Relaxed surfaces of TiS2Cl2 (C2/m)

Miller indices refer to the conventional cell with roughly a = 6.1 Å, b = 11.2 Å, c = 6.4 Å, beta = 111.3°. A slab's termination, or an adsorbate's site, needn't be the most stable one. Unless it was free, the lattice is the bulk crystal's, which may come from another functional.

A (001) slab (12 Cl, 12 S and 6 Ti atoms), relaxed in r2SCAN+rVV10:
30
Lattice="6.1305 0 0 3.0653 5.5698 0 0 0 30.3794" pbc="T T F"
S 3.518 0 7.151
Cl 5.588 2.358 7.642
Cl 2.523 3.211 7.642
S 1.895 0 8.347
Ti 3.598 1.596 9.076
Ti 6.663 3.974 9.076
S 5.3 0 9.815
Cl 1.599 2.36 10.502
Cl 4.664 3.21 10.502
S 3.677 0 11.012
S 0.967 0 13.257
Cl 3.046 2.359 13.764
Cl 6.112 3.211 13.764
S 5.475 0 14.453
Ti 1.048 1.596 15.19
Ti 4.113 3.974 15.19
S 2.752 0 15.926
Cl 5.18 2.359 16.616
Cl 2.115 3.211 16.616
S 1.129 0 17.122
S 4.549 0 19.368
Cl 6.627 2.36 19.877
Cl 3.562 3.21 19.877
S 2.927 0 20.564
Ti 4.629 1.596 21.303
Ti 7.694 3.974 21.303
S 0.201 0 22.033
Cl 2.638 2.358 22.737
Cl 5.703 3.211 22.737
S 4.708 0 23.228

A (11-2) slab (16 Cl, 16 S and 8 Ti atoms), relaxed in r2SCAN+rVV10:
40
Lattice="6.3576 0 0 1.6713 10.3826 0 0 0 26.9566" pbc="T T F"
S 3.284 5.368 7.142
Cl 6.449 4.701 7.217
Cl 1.193 1.661 7.903
Ti 1.945 3.698 8.447
S 4.22 2.726 8.475
S 2.617 6.054 8.927
Cl 5.708 7.255 8.981
Ti 4.788 5.01 9.141
S 3.465 3.176 10.297
Cl 6.72 4.041 10.292
Cl 3.486 9.18 10.333
S 6.772 10.013 10.334
Ti 5.407 8.184 11.387
Cl 4.484 5.962 11.526
S 1.274 7.186 11.553
S 4.315 0.064 12.14
Cl 1.086 1.296 12.224
Ti 1.852 9.451 12.313
S 6.856 7.615 13.363
Cl 3.779 8.478 13.369
Cl 5.201 3.165 13.587
S 2.125 4.027 13.593
Ti 0.771 2.192 14.644
Cl 7.894 10.346 14.733
S 2.994 1.196 14.816
S 1.349 4.456 15.404
Cl 4.496 5.681 15.431
Ti 3.573 3.458 15.57
S 2.208 1.63 16.623
Cl 5.495 2.463 16.624
Cl 2.261 7.602 16.665
S 5.515 8.466 16.66
Ti 4.192 6.632 17.816
Cl 3.273 4.388 17.976
S 6.363 5.589 18.03
Ti 7.035 7.945 18.51
S 4.761 8.917 18.482
Cl 7.787 9.982 19.054
Cl 2.531 6.941 19.74
S 5.696 6.275 19.815

A (111) slab (16 Cl, 16 S and 8 Ti atoms), relaxed in r2SCAN+rVV10:
40
Lattice="6.3576 0 0 -2.1766 9.6439 0 0 0 29.9064" pbc="T T F"
Cl 3.693 8.288 7.552
S -0.426 5.467 8.227
S 0.34 7.337 8.35
Cl 2.84 5.213 9.021
Ti 4.424 7.078 9.282
Ti 0.903 6.013 10.32
Cl 0.606 3.45 10.541
Cl 2.565 7.929 10.607
S -0.601 7.811 11.274
S -1.268 5.901 11.385
S 2.936 1.221 11.702
S 3.723 3.077 11.744
Cl -0.137 1.007 12.5
Cl 1.816 5.527 12.508
Ti 1.497 2.979 12.75
Ti 4.295 1.756 13.74
Cl -0.426 3.733 13.976
Cl 1.825 8.846 13.978
S 2.066 1.658 14.749
S 2.854 3.513 14.79
S 4.164 6.626 15.117
S -1.405 8.481 15.157
Cl 5.193 1.293 15.928
Cl 1.087 6.406 15.93
Ti 2.724 8.383 16.166
Ti -0.836 7.16 17.157
Cl 5.202 4.613 17.398
Cl 0.798 9.133 17.407
S 3.295 7.062 18.162
S 4.082 8.919 18.205
S 1.928 4.239 18.521
S 1.262 2.328 18.632
Cl 4.454 2.21 19.3
Cl 0.055 6.689 19.366
Ti -0.242 4.127 19.586
Ti 2.595 3.061 20.625
Cl 4.178 4.926 20.885
S 0.32 2.803 21.556
S 1.087 4.672 21.679
Cl 3.325 1.852 22.355

A (11-1) slab (12 Cl, 12 S and 6 Ti atoms), relaxed in r2SCAN+rVV10:
30
Lattice="6.3576 0 0 -1.7305 6.7211 0 0 0 27.2812" pbc="T T F"
Cl 1.202 0.672 6.72
Cl 0.109 3.671 7.592
S 4.232 1.329 7.723
S 3.303 4.296 7.855
Ti 1.957 2.196 8.174
Ti 4.803 2.992 9.421
S 3.476 0.834 9.534
S 2.635 4.01 9.746
Cl 0.377 1.593 9.96
Cl -0.624 5.002 10.38
Cl 4.487 2.67 11.983
Cl 3.482 6.041 12.464
S 1.271 3.723 12.616
S 2.132 0.074 12.865
Ti -0.953 4.682 12.934
Ti 1.845 5.369 14.347
S 0.49 3.256 14.416
S -0.379 6.328 14.665
Cl 3.768 4.011 14.818
Cl 4.493 0.66 15.298
Cl 1.516 5.049 16.901
Cl 2.245 1.737 17.322
S 4.614 6.042 17.535
S 5.504 2.496 17.747
Ti 4.177 0.338 17.86
Ti 0.665 1.134 19.107
S 3.947 5.755 19.427
S 4.749 2.001 19.558
Cl 0.783 6.38 19.689
Cl 1.42 2.658 20.561

A (001) slab (16 Cl, 16 S and 8 Ti atoms), relaxed in r2SCAN+rVV10 with the first 14 atoms held:
40
Lattice="6.1305 0 0 3.0653 5.5698 0 0 0 36.3196" pbc="T T F"
S 5.482 0 14.471
Ti 1.048 1.591 15.19
Ti 4.113 3.979 15.19
S 2.745 0 15.908
Cl 5.193 2.366 16.595
Cl 2.128 3.204 16.595
S 1.126 0 17.089
S 4.56 0 19.23
Cl 6.623 2.366 19.725
Cl 3.558 3.204 19.725
S 2.94 0 20.411
Ti 4.637 1.591 21.13
Ti 7.703 3.979 21.13
S 0.204 0 21.849
S 3.524 0 7.158
Cl 5.599 2.355 7.651
Cl 2.533 3.215 7.651
S 1.902 0 8.355
Ti 3.605 1.597 9.083
Ti 6.671 3.973 9.083
S 5.31 0 9.819
Cl 1.605 2.358 10.508
Cl 4.671 3.212 10.508
S 3.689 0 11.017
S 0.956 0 13.253
Cl 3.049 2.359 13.757
Cl 6.114 3.211 13.757
Cl 2.637 2.359 22.563
Cl 5.702 3.211 22.563
S 4.729 0 23.067
S 1.996 0 25.302
Cl 4.08 2.358 25.812
Cl 7.145 3.212 25.812
S 0.375 0 26.501
Ti 2.08 1.597 27.236
Ti 5.145 3.973 27.236
S 3.783 0 27.965
Cl 6.217 2.355 28.669
Cl 3.152 3.215 28.669
S 2.161 0 29.161
